Relaxed surfaces of ZnBeTe2 (Pna21)

Miller indices refer to the conventional cell with roughly a = 7.2 Å, b = 8.3 Å, c = 6.8 Å. A slab's termination, or an adsorbate's site, needn't be the most stable one. Unless it was free, the lattice is the bulk crystal's, which may come from another functional.

A (010) slab (8 Be, 16 Te and 8 Zn atoms), relaxed in r2SCAN:
32
Lattice="6.8387 0 0 0 7.162 0 0 0 28.9926" pbc="T T F"
Te 2.68 4.192 6.981
Te 5.854 6.74 7.195
Zn 0.256 4.558 7.725
Be 3.619 6.209 7.757
Te 2.425 0.528 9.199
Be 6.773 0.522 9.247
Zn 3.384 3.01 9.221
Te 6.029 2.882 9.418
Te 6.027 6.479 11.272
Be 6.795 4.139 11.394
Zn 3.384 6.551 11.404
Te 2.428 4.088 11.462
Zn 6.806 0.617 13.437
Te 5.844 3.072 13.372
Be 3.38 3.024 13.454
Te 2.607 0.691 13.565
Te 2.607 4.272 15.428
Be 3.38 6.605 15.539
Zn 6.806 4.198 15.556
Te 5.844 6.653 15.621
Te 2.428 0.507 17.531
Be 6.795 0.558 17.598
Zn 3.384 2.97 17.589
Te 6.027 2.898 17.721
Te 6.029 6.463 19.574
Be 6.773 4.103 19.746
Te 2.425 4.109 19.793
Zn 3.384 6.591 19.771
Be 3.619 2.628 21.235
Zn 0.256 0.977 21.268
Te 5.854 3.159 21.798
Te 2.68 0.611 22.011

A (010) slab (8 Be, 16 Te and 8 Zn atoms), relaxed in r2SCAN:
32
Lattice="6.8387 0 0 0 7.162 0 0 0 28.9939" pbc="T T F"
Te 5.851 3.163 6.981
Te 2.685 0.61 7.193
Zn 0.22 1.038 7.738
Be 3.669 2.691 7.749
Zn 6.777 4.154 9.228
Te 2.603 4.273 9.197
Be 3.375 6.634 9.244
Te 5.848 6.632 9.424
Te 2.424 0.504 11.268
Be 6.793 0.555 11.41
Zn 3.382 2.961 11.388
Te 6.028 2.9 11.466
Be 6.794 4.143 13.445
Te 6.028 6.476 13.376
Zn 3.388 6.546 13.45
Te 2.421 4.093 13.563
Te 5.84 3.069 15.431
Zn 6.807 0.616 15.544
Be 3.375 3.019 15.549
Te 2.609 0.686 15.618
Te 2.608 4.262 17.528
Zn 6.801 4.201 17.606
Be 3.373 6.607 17.584
Te 5.843 6.658 17.726
Te 2.428 0.53 19.57
Be 6.794 0.528 19.75
Te 6.023 2.889 19.797
Zn 3.358 3.008 19.766
Be 0.25 4.471 21.244
Zn 3.639 6.124 21.256
Te 6.105 6.552 21.801
Te 2.432 3.999 22.013

A (100) slab (8 Be, 16 Te and 8 Zn atoms), relaxed in r2SCAN:
32
Lattice="6.8387 0 0 0 8.3064 0 0 0 26.3702" pbc="T T F"
Te 6.161 5.29 6.964
Te 5.895 0.938 7.139
Zn 3.774 5.198 7.753
Be 3.692 1.009 7.856
Zn 6.697 3.123 8.346
Be 6.716 7.258 8.308
Te 2.414 7.354 8.285
Te 2.576 3.015 8.518
Te 6.028 7.177 10.69
Zn 3.39 7.278 10.79
Be 3.374 3.117 10.871
Te 5.836 3.215 10.867
Te 2.408 5.103 11.915
Be 6.776 5.198 11.938
Zn 6.791 1.037 11.997
Te 2.595 1.136 12.089
Te 6.015 5.289 14.282
Be 3.357 1.045 14.432
Zn 3.372 5.19 14.373
Te 5.828 0.95 14.455
Be 6.793 7.27 15.5
Te 2.417 7.368 15.503
Zn 6.81 3.125 15.58
Te 2.609 3.024 15.68
Te 5.996 7.168 17.852
Zn 3.278 7.276 18.025
Be 3.297 3.105 18.062
Te 5.833 3.201 18.086
Be 0.273 5.162 18.514
Zn 0.355 1.045 18.617
Te 2.475 5.091 19.232
Te 2.742 1.137 19.406

A (320) slab (20 Be, 40 Te and 20 Zn atoms), relaxed in r2SCAN:
80
Lattice="6.8387 0 0 0 28.7426 0 0 0 22.7903" pbc="T T F"
Te 6.076 25.728 6.983
Te 2.413 28.25 6.972
Te 5.831 4.247 7.144
Te 2.415 6.484 7.092
Te 6.07 18.327 7.091
Te 2.653 21.209 7.141
Te 5.834 11.214 7.249
Te 2.664 13.805 7.259
Zn 3.659 18.92 7.72
Zn 0.245 20.583 7.743
Zn 3.647 26.122 7.703
Be 0.229 27.742 7.711
Be 3.585 4.577 7.82
Be 0.168 6.193 7.781
Be 3.605 11.722 7.843
Zn 0.198 13.4 7.816
Zn 3.344 0.514 9.209
Zn 3.345 7.675 9.243
Te 6.002 7.802 9.236
Te 2.399 10.166 9.185
Be 6.763 17.389 9.239
Te 6.01 0.466 9.289
Zn 6.767 3.031 9.273
Be 6.753 10.167 9.251
Be 3.348 14.942 9.313
Te 2.404 17.223 9.256
Be 3.344 22.141 9.29
Zn 6.774 24.626 9.267
Te 2.587 3.073 9.384
Te 5.822 15.11 9.352
Te 5.827 22.144 9.405
Te 2.587 24.496 9.446
Zn 3.356 18.544 11.337
Te 6.008 18.604 11.266
Te 2.407 21.013 11.269
Be 6.77 20.953 11.331
Te 6.005 11.223 11.368
Zn 3.355 11.338 11.365
Zn 6.774 13.772 11.426
Te 2.586 13.888 11.422
Be 3.351 25.737 11.426
Te 5.827 25.85 11.426
Te 2.408 28.003 11.365
Be 6.77 28.116 11.364
Te 5.826 4.098 11.522
Be 3.351 4.157 11.459
Te 2.588 6.507 11.525
Zn 6.775 6.567 11.453
Te 6.006 0.615 13.344
Te 2.407 2.967 13.386
Te 2.402 10 13.438
Te 6.007 22.037 13.407
Zn 3.355 0.484 13.523
Be 6.763 2.969 13.5
Te 5.823 7.888 13.534
Be 6.768 10.169 13.477
Be 3.334 14.943 13.539
Zn 6.764 17.435 13.547
Zn 3.348 22.08 13.517
Te 2.591 24.645 13.501
Be 3.343 7.722 13.551
Te 5.819 14.945 13.606
Te 2.583 17.309 13.555
Zn 6.763 24.596 13.581
Be 0.186 13.388 14.947
Zn 3.665 4.528 15.047
Zn 3.617 11.71 14.974
Be 3.588 18.917 15.01
Be 0.166 20.534 14.97
Zn 0.24 6.19 15.071
Be 3.648 26.111 15.079
Zn 0.228 27.731 15.088
Te 6.084 11.306 15.531
Te 2.415 13.897 15.542
Te 6.072 3.901 15.649
Te 2.411 20.864 15.646
Te 2.65 6.784 15.699
Te 5.834 18.627 15.699
Te 5.833 25.602 15.818
Te 2.657 28.125 15.807

A (110) slab (8 Be, 16 Te and 8 Zn atoms), relaxed in r2SCAN with the first 12 atoms held:
32
Lattice="6.8387 0 0 0 10.9676 0 0 0 24.1898" pbc="T T F"
Be 3.413 2.711 10.321
Te 5.878 2.826 10.295
Te 2.459 8.974 11.065
Be 6.832 8.931 11.175
Te 6.064 6.623 11.519
Zn 3.424 6.585 11.636
Zn 0.005 1.91 12.574
Te 2.645 2.032 12.554
Te 6.064 10.385 13.003
Zn 3.424 10.506 12.983
Zn 0.005 5.831 13.921
Te 2.645 5.794 14.038
Te 2.724 8.443 6.999
Te 6.125 5.572 7.472
Zn 0.335 7.892 7.697
Zn 3.721 6.298 7.992
Te 2.772 1.206 8.48
Be 3.348 9.841 8.925
Zn 0.33 0.977 9.041
Te 5.866 9.716 9.038
Te 2.462 4.917 9.821
Be 6.815 5.051 9.758
Be 3.393 3.459 14.438
Te 5.881 3.442 14.503
Be 3.731 7.57 15.178
Te 2.457 9.571 15.298
Be 6.773 9.636 15.259
Te 5.955 7.423 15.829
Be 0.261 2.169 16.108
Zn 3.72 0.571 16.448
Te 2.483 2.803 16.602
Te 6.169 0.229 17.063

A (210) slab (16 Be, 32 Te and 16 Zn atoms), relaxed in r2SCAN with the first 24 atoms held:
64
Lattice="6.8387 0 0 0 18.0908 0 0 0 26.8044" pbc="T T F"
Te 6.064 13.402 11.171
Zn 3.424 13.523 11.189
Zn 0.005 15.909 11.51
Te 2.645 16.03 11.527
Te 6.064 2.63 11.916
Zn 3.424 2.559 12.016
Te 2.459 5.009 12.188
Be 6.832 4.935 12.28
Be 3.413 9.721 12.889
Te 5.878 9.838 12.898
Te 2.459 11.966 13.089
Be 6.832 12.084 13.098
Be 3.413 16.869 13.707
Te 5.878 16.795 13.799
Zn 0.005 1.155 13.971
Te 2.645 1.084 14.071
Te 6.064 5.774 14.46
Zn 3.424 5.896 14.477
Zn 0.005 8.281 14.798
Te 2.645 8.403 14.815
Te 6.064 13.093 15.204
Zn 3.424 13.022 15.304
Te 2.459 15.472 15.477
Be 6.832 15.398 15.568
Te 5.899 13.851 7.091
Te 2.722 16.427 7.386
Te 6.128 2.855 7.743
Be 3.681 14.303 7.736
Zn 0.256 15.958 7.898
Te 2.709 5.699 8.122
Zn 3.716 3.359 8.442
Te 6.168 10.18 8.466
Zn 0.3 5.018 8.666
Te 2.438 12.607 8.865
Be 6.748 12.501 8.952
Zn 3.769 10.407 9.222
Be 3.408 17.323 9.554
Te 5.881 17.485 9.612
Te 2.465 1.5 9.782
Be 6.824 1.665 9.759
Be 3.406 6.368 10.362
Te 5.886 6.364 10.508
Zn 6.818 8.869 10.616
Te 2.636 8.687 10.794
Be 3.403 2.017 16.235
Te 5.882 2.222 16.198
Te 2.465 4.306 16.377
Be 6.831 4.486 16.433
Be 3.395 9.206 17.044
Te 5.88 9.198 17.097
Zn 6.823 11.676 17.336
Te 2.642 11.548 17.352
Zn 0.355 0.467 17.579
Te 6.024 16.242 17.747
Zn 3.316 16.413 17.82
Zn 3.674 5.828 18.098
Te 2.756 0.842 18.262
Be 0.243 7.504 18.262
Te 6.142 5.37 18.606
Te 2.473 7.936 18.909
Be 3.652 13.002 18.958
Be 0.25 14.592 19.112
Te 5.899 12.624 19.606
Te 2.487 14.87 19.797

A (120) slab (12 Be, 24 Te and 12 Zn atoms), relaxed in r2SCAN:
48
Lattice="6.8387 0 0 0 16.5581 0 0 0 22.9027" pbc="T T F"
Te 2.716 4.291 7.044
Te 2.456 16.538 6.953
Te 2.465 12.262 7.148
Te 2.726 8.29 7.232
Zn 0.338 4.114 7.844
Be 0.259 12.419 7.845
Be 0.309 16.498 7.823
Zn 0.296 8.314 7.873
Zn 3.26 2.063 8.329
Zn 3.253 14.457 8.339
Te 5.984 14.472 8.318
Be 3.295 6.232 8.421
Be 3.285 10.351 8.424
Te 5.814 10.481 8.384
Te 5.978 1.914 8.524
Te 5.816 6.202 8.6
Te 2.4 6.167 10.723
Te 2.587 10.452 10.796
Te 2.399 1.93 10.857
Be 6.769 2.025 10.885
Be 6.77 6.146 10.885
Zn 6.784 10.341 10.889
Te 2.589 14.5 10.932
Zn 6.784 14.503 10.898
Be 3.349 0.004 12.017
Te 5.819 0.099 12.046
Zn 3.365 4.084 12.005
Te 6.009 4.087 11.971
Zn 3.365 8.246 12.013
Be 3.351 12.441 12.018
Te 6.006 8.134 12.107
Te 5.819 12.42 12.18
Te 2.396 12.385 14.303
Te 2.559 0.115 14.379
Te 2.395 8.106 14.518
Be 6.704 8.236 14.478
Be 6.714 12.355 14.482
Te 2.564 4.115 14.585
Zn 6.672 4.13 14.564
Zn 6.679 16.524 14.574
Zn 3.715 10.273 15.03
Be 3.729 2.089 15.08
Be 3.678 6.168 15.058
Zn 3.757 14.473 15.059
Te 6.146 10.296 15.671
Te 5.884 6.324 15.755
Te 5.875 2.049 15.95
Te 6.135 14.296 15.859

A (210) slab (32 Be, 64 Te and 32 Zn atoms), relaxed in r2SCAN:
128
Lattice="6.8387 0 0 0 36.1815 0 0 0 27.6222" pbc="T T F"
Te 5.855 32.648 7.011
Te 2.43 34.887 7.201
Be 3.62 32.923 7.707
Te 5.851 3.401 7.875
Te 5.851 21.48 7.897
Be 0.184 34.513 7.855
Te 2.681 5.97 8.186
Te 2.673 24.053 8.195
Be 3.623 3.835 8.531
Be 3.632 21.927 8.543
Te 6.125 28.589 8.534
Te 6.087 10.493 8.557
Zn 0.214 5.506 8.698
Zn 0.205 23.59 8.706
Te 2.666 13.336 8.943
Zn 6.692 31.105 8.981
Te 2.557 31.285 9.088
Zn 3.729 28.969 9.235
Zn 3.676 10.995 9.26
Te 6.117 17.798 9.273
Zn 0.258 12.652 9.49
Zn 3.363 35.849 9.46
Te 6.019 35.962 9.468
Te 2.42 2.141 9.698
Be 6.774 2.125 9.735
Be 6.701 20.119 9.748
Te 2.39 20.227 9.668
Zn 3.722 18.029 10.048
Be 3.37 6.869 10.352
Te 5.842 7.025 10.424
Be 3.364 24.951 10.358
Te 5.835 25.13 10.414
Te 2.425 9.134 10.599
Be 6.784 9.299 10.569
Te 2.417 27.214 10.617
Be 6.777 27.417 10.559
Be 3.363 14 11.183
Te 5.842 13.994 11.337
Te 5.824 32.043 11.326
Be 3.357 32.133 11.283
Zn 6.777 16.495 11.424
Zn 6.789 34.486 11.539
Te 2.592 16.315 11.632
Te 2.593 34.439 11.599
Te 6.021 2.939 11.951
Zn 3.377 3.051 12.01
Te 6.01 21.017 11.964
Zn 3.367 21.15 12
Zn 6.798 5.452 12.334
Te 2.605 5.57 12.316
Zn 6.781 23.534 12.312
Te 2.59 23.657 12.321
Te 6.023 10.268 12.724
Te 6.017 28.358 12.72
Zn 3.375 10.174 12.849
Zn 3.373 28.269 12.86
Te 2.419 12.639 13.005
Te 2.401 30.725 13.03
Be 6.785 12.582 13.119
Be 6.77 30.664 13.109
Be 3.367 17.333 13.741
Te 5.833 17.46 13.709
Be 3.35 35.439 13.714
Te 5.819 35.566 13.732
Te 2.413 1.509 13.913
Be 6.786 1.636 13.881
Te 2.4 19.585 13.89
Be 6.769 19.711 13.908
Be 3.365 6.387 14.503
Be 3.351 24.486 14.513
Te 5.838 6.33 14.617
Te 5.82 24.426 14.592
Zn 6.795 8.795 14.773
Zn 6.793 26.882 14.762
Te 2.604 8.701 14.898
Te 2.597 26.793 14.903
Te 6.024 13.399 15.306
Zn 3.378 13.517 15.288
Te 6.009 31.493 15.301
Zn 3.361 31.616 15.311
Zn 6.796 15.918 15.612
Zn 6.786 34.001 15.622
Te 2.602 16.03 15.671
Te 2.591 34.134 15.658
Te 6.011 2.654 15.99
Te 6.012 20.711 16.023
Zn 3.37 20.665 16.083
Zn 3.357 2.474 16.198
Te 2.423 4.975 16.286
Be 6.777 23.018 16.34
Te 2.405 23.108 16.296
Be 6.782 4.969 16.439
Te 5.844 9.835 17.023
Te 5.836 27.937 17.005
Be 3.365 9.67 17.053
Be 3.358 27.733 17.063
Te 2.423 11.944 17.198
Te 2.416 30.021 17.208
Be 6.789 12.1 17.27
Be 6.784 30.2 17.264
Zn 0.303 0.94 17.574
Be 3.355 16.844 17.887
Te 5.839 16.828 17.924
Be 3.282 35.031 17.874
Te 5.809 34.923 17.954
Zn 3.677 6.317 18.132
Te 2.599 19.189 18.154
Zn 6.783 19.302 18.163
Te 2.697 1.171 18.349
Zn 0.257 7.974 18.362
Zn 0.309 26.181 18.387
Te 5.977 23.866 18.534
Zn 3.273 24.046 18.641
Te 6.086 5.634 18.679
Zn 3.634 13.463 18.924
Zn 3.624 31.561 18.916
Te 2.668 8.476 19.066
Be 0.204 15.134 19.091
Te 2.706 26.561 19.088
Be 0.213 33.224 19.079
Te 6.1 12.999 19.436
Te 6.092 31.097 19.427
Te 2.432 15.568 19.747
Te 2.431 33.67 19.725
Be 3.604 20.637 19.767
Be 0.201 22.228 19.915
Te 5.849 20.263 20.422
Te 2.436 22.502 20.611

A (110) slab (16 Be, 32 Te and 16 Zn atoms), relaxed in r2SCAN:
64
Lattice="6.8387 0 0 0 21.9353 0 0 0 25.5571" pbc="T T F"
Te 2.669 19.402 6.988
Te 6.07 16.56 7.47
Zn 0.278 18.88 7.706
Zn 3.659 17.26 7.993
Te 2.712 1.183 8.452
Te 2.662 12.14 8.463
Be 3.288 20.797 8.915
Te 5.832 9.592 8.951
Zn 0.283 0.986 9.072
Zn 0.197 11.845 9.095
Te 5.808 20.696 9.059
Be 3.603 10.21 9.438
Te 2.439 4.924 9.634
Be 6.767 16.018 9.746
Te 2.408 15.874 9.82
Be 3.266 2.716 10.273
Te 5.799 2.854 10.278
Be 3.351 13.64 10.265
Te 5.823 13.808 10.289
Be 0.237 4.863 10.397
Te 2.401 8.933 11.052
Be 6.751 8.948 11.116
Te 2.397 19.949 11.056
Be 6.767 19.894 11.198
Zn 3.353 6.474 11.502
Te 6.002 17.582 11.515
Te 6.014 6.63 11.578
Zn 3.352 17.556 11.644
Te 2.577 12.997 12.534
Zn 6.782 1.916 12.592
Te 2.585 2.044 12.556
Zn 6.764 12.875 12.589
Te 6.004 10.372 13.001
Zn 3.362 10.501 12.965
Te 5.996 21.355 13.023
Zn 3.345 21.477 12.968
Zn 6.771 16.796 13.913
Te 2.594 5.787 13.98
Te 2.582 16.77 14.042
Zn 6.773 5.942 14.055
Be 3.331 3.469 14.441
Be 3.348 14.457 14.359
Te 5.82 3.484 14.505
Te 5.817 14.403 14.501
Be 3.656 7.554 15.16
Te 2.379 9.563 15.279
Be 6.686 9.701 15.284
Te 2.403 20.544 15.268
Be 6.771 20.712 15.292
Te 5.827 18.477 15.737
Be 3.348 18.333 15.811
Te 5.858 7.492 15.923
Be 0.184 2.206 16.119
Zn 3.617 0.571 16.462
Zn 3.703 11.43 16.485
Te 2.388 13.656 16.498
Te 2.412 2.824 16.606
Be 6.707 13.555 16.642
Te 6.081 0.276 17.094
Te 6.131 11.234 17.105
Zn 0.239 17.092 17.564
Zn 3.698 15.472 17.851
Te 2.65 17.792 18.087
Te 6.088 14.95 18.569
